Relaxed structures from a DFT study of the aqueous cleavage of the Si-N bond of Si(CH3)2(NH2)-NHSiH3 (a cluster model of SiCN) by water; 3 further explicit waters

They can include metastable forms and fragments. Learned potentials proposed many of the starting structures.

The reactants' complex (2 C, 20 H, 2 N, 4 O and 2 Si atoms, singlet), relaxed in B3LYP-D4 in a continuum of water:
30
pbc="F F F"
C 2.028 1.389 1.825
Si 0.394 0.839 1.116
C -0.982 0.984 2.361
N -0.111 1.788 -0.271
N 0.592 -0.799 0.546
Si 1.718 -1.983 1.125
O 1.541 -0.546 -2.257
O -2.193 0.551 -1.554
O -0.843 -0.379 -3.746
O -2.134 -1.918 -0.347
H 2.832 1.328 1.075
H 1.955 2.437 2.162
H 2.322 0.779 2.696
H -1.925 0.589 1.951
H -0.74 0.415 3.274
H -1.147 2.036 2.648
H 0.575 1.862 -1.026
H -0.424 2.735 -0.045
H -0.296 -1.225 0.242
H 1.612 -2.251 2.586
H 1.461 -3.255 0.404
H 3.108 -1.539 0.858
H 0.721 -0.515 -2.798
H 1.22 -0.607 -1.331
H -2.965 1.134 -1.583
H -1.468 1.056 -1.064
H -1.42 -0.042 -3.017
H -1.198 -1.254 -3.963
H -2.249 -1.052 -0.806
H -1.983 -2.557 -1.06

The products' complex (2 C, 20 H, 2 N, 4 O and 2 Si atoms, singlet), relaxed in B3LYP-D4 in a continuum of water:
30
pbc="F F F"
C 3.401 -0.036 0.329
Si 1.574 0.196 0.586
C 1.16 1.786 1.454
N 0.861 -1.098 1.531
N -1.642 0.987 -1.505
Si -2.374 2.226 -0.521
O -2.324 -2.094 -1.235
O 0.392 -2.349 -1.99
O -1.913 -1.289 1.394
O 0.901 0.134 -0.933
H 3.826 0.781 -0.276
H 3.929 -0.058 1.297
H 3.604 -0.988 -0.189
H 0.073 1.89 1.604
H 1.642 1.822 2.446
H 1.514 2.654 0.874
H 1.034 -1.032 2.537
H 1.123 -2.043 1.241
H -2.08 0.059 -1.463
H -1.538 3.446 -0.634
H -3.766 2.576 -0.918
H -2.394 1.75 0.88
H -2.211 -1.857 -0.285
H -1.407 -2.236 -1.556
H 0.576 -2.338 -2.941
H 0.656 -1.453 -1.667
H -2.141 -1.96 2.054
H -0.916 -1.2 1.453
H -0.028 0.493 -1.076
H -1.531 1.233 -2.491

A reactant or product on its own (2 C, 9 H, 1 N, 1 O and 1 Si atoms, singlet), relaxed in B3LYP-D4 in a continuum of water:
14
pbc="F F F"
C 1.426 -0.801 0.514
Si -0.005 0.232 -0.078
C -1.248 -0.697 -1.098
N -0.782 0.885 1.314
O 0.569 1.408 -1.139
H 1.076 -1.64 1.137
H 1.988 -1.216 -0.338
H 2.125 -0.198 1.119
H -1.638 -1.565 -0.543
H -2.102 -0.051 -1.362
H -0.797 -1.062 -2.035
H -0.221 1.235 2.09
H -1.625 1.447 1.212
H 1.234 2.022 -0.793
